Relaxed surfaces of MnSbCo (F-43m)

Miller indices refer to the conventional cell with roughly a = 5.8 Å. A slab's termination, or an adsorbate's site, needn't be the most stable one. Unless it was free, the lattice is the bulk crystal's, which may come from another functional.

A (111) slab (4 Co, 4 Mn and 4 Sb atoms, net moment 14.3 μB), relaxed in r2SCAN with the first 6 atoms held:
12
Lattice="4.133 0 0 -2.0665 3.5793 0 0 0 26.091" pbc="T T F"
Sb 2.066 1.193 10.515
Co 0 0 11.358
Mn 0 2.386 12.202
Sb 0 0 13.889
Co 0 2.386 14.733
Mn 2.066 1.193 15.576
Sb 0 2.386 7.273
Co 2.066 1.193 7.998
Mn 0 0 8.817
Sb 0 2.386 17.295
Co 2.066 1.193 17.999
Mn 0 0 18.752

A (110) slab (5 Co, 5 Mn and 5 Sb atoms, net moment 15.5 μB), relaxed in r2SCAN:
15
Lattice="4.133 0 0 0 5.8449 0 0 0 22.5459" pbc="T T F"
Sb 0 3.014 6.977
Mn 0 0.034 7.207
Co 2.066 1.537 7.217
Mn 2.066 2.887 9.188
Co 0 4.336 9.205
Sb 2.066 5.788 9.223
Co 2.066 1.417 11.273
Sb 0 2.881 11.273
Mn 0 5.81 11.273
Co 0 4.336 13.341
Sb 2.066 5.788 13.323
Mn 2.066 2.887 13.358
Mn 0 0.034 15.339
Co 2.066 1.537 15.329
Sb 0 3.014 15.569

A (331) slab (8 Co, 8 Mn and 8 Sb atoms, net moment 28 μB), relaxed in r2SCAN with the first 10 atoms held:
24
Lattice="4.133 0 0 2.0665 9.0076 0 0 0 24.3368" pbc="T T F"
Co 2.066 8.059 10.157
Mn 4.133 6.637 10.492
Sb 4.133 3.793 11.163
Co 2.066 2.37 11.498
Mn 4.133 0.948 11.833
Sb 2.066 7.111 12.504
Co 4.133 5.689 12.839
Mn 2.066 4.267 13.174
Sb 2.066 1.422 13.845
Co 0 0 14.18
Sb 4.133 2.873 7.129
Co 2.066 1.523 7.456
Mn 4.133 0.066 7.911
Sb 2.066 6.24 8.379
Co 4.133 4.798 8.81
Mn 2.066 3.341 9.121
Sb 2.066 0.478 9.821
Mn 4.133 7.611 14.535
Sb 4.133 4.725 15.208
Co 2.066 3.387 15.433
Mn 4.133 1.942 15.789
Sb 2.066 8.297 16.669
Co 4.133 6.795 16.767
Mn 2.066 5.427 16.954

A (311) slab (12 Co, 12 Mn and 12 Sb atoms, net moment 38.5 μB), relaxed in r2SCAN with the first 14 atoms held:
36
Lattice="7.1585 0 0 2.3862 7.914 0 0 0 24.8538" pbc="T T F"
Mn 1.193 1.799 10.665
Mn 2.386 5.756 10.665
Co 5.965 2.518 11.105
Co 7.159 6.475 11.105
Sb 3.579 3.238 11.546
Sb 4.772 7.195 11.546
Mn 4.772 0.719 12.427
Mn 5.965 4.676 12.427
Co 2.386 1.439 12.867
Co 3.579 5.396 12.867
Sb 7.159 2.158 13.308
Sb 8.352 6.115 13.308
Mn 2.386 3.597 14.189
Mn 3.579 7.554 14.189
Mn 7.145 0.055 7.249
Co 5.811 4.753 7.591
Co 4.708 0.718 7.702
Sb 3.378 5.452 7.846
Sb 2.284 1.469 7.896
Mn 4.732 2.92 8.928
Mn 5.871 6.834 8.96
Co 2.386 3.599 9.313
Co 3.577 7.552 9.374
Sb 7.17 4.313 9.749
Sb 5.982 0.356 9.831
Co 5.971 0.32 14.661
Co 7.24 4.321 14.657
Sb 3.55 1.051 15.126
Sb 4.886 5.009 15.068
Mn 2.402 5.77 15.785
Mn 6.008 2.487 15.956
Mn 7.026 6.527 16.106
Co 4.554 7.191 16.323
Co 3.419 3.311 16.358
Sb 7.008 0.154 17.028
Sb 8.148 3.936 17.038

A (210) slab (16 Co, 16 Mn and 16 Sb atoms, net moment 52.4 μB), relaxed in r2SCAN:
48
Lattice="5.8449 0 0 0 13.0696 0 0 0 24.7357" pbc="T T F"
Sb 3.081 4.203 7.208
Co 4.34 2.099 7.746
Co 1.221 8.595 7.962
Sb 3.007 13.06 8.227
Sb 5.737 6.415 8.405
Mn 5.816 0.156 8.497
Mn 2.898 6.59 8.479
Mn 1.405 11.044 8.834
Co 4.683 11.063 8.927
Co 1.518 4.617 9.121
Mn 2.959 2.623 9.688
Sb 0.088 2.657 9.719
Sb 3.071 9.108 9.732
Mn 5.824 9.085 9.975
Co 1.575 0.611 10.308
Co 4.446 7.159 10.498
Mn 3.161 11.788 10.976
Sb 2.973 5.221 11.105
Mn 0.058 5.268 11.068
Sb 0.142 11.779 11.172
Co 4.455 3.274 11.684
Co 1.59 9.792 11.678
Mn 0.099 1.321 12.302
Sb 3.02 1.301 12.273
Mn 3.021 7.827 12.433
Sb 0.097 7.848 12.462
Co 1.533 5.874 13.051
Co 4.512 12.426 13.058
Sb 0.05 3.927 13.631
Sb 3.065 10.439 13.563
Mn 2.981 3.88 13.667
Mn 0.239 10.431 13.76
Co 1.524 1.99 14.237
Co 4.497 8.538 14.428
Mn 2.901 0.063 14.761
Sb 0.149 0.04 15.004
Mn 0.037 6.525 15.047
Sb 3.01 6.492 15.017
Co 4.44 4.532 15.614
Co 1.76 11.156 15.809
Mn 4.327 11.175 15.901
Mn 2.893 8.992 16.239
Mn 5.821 2.559 16.256
Sb 2.814 2.734 16.33
Sb 0.085 9.159 16.509
Co 4.144 0.553 16.774
Co 1.417 7.05 16.99
Sb 0.158 4.946 17.527
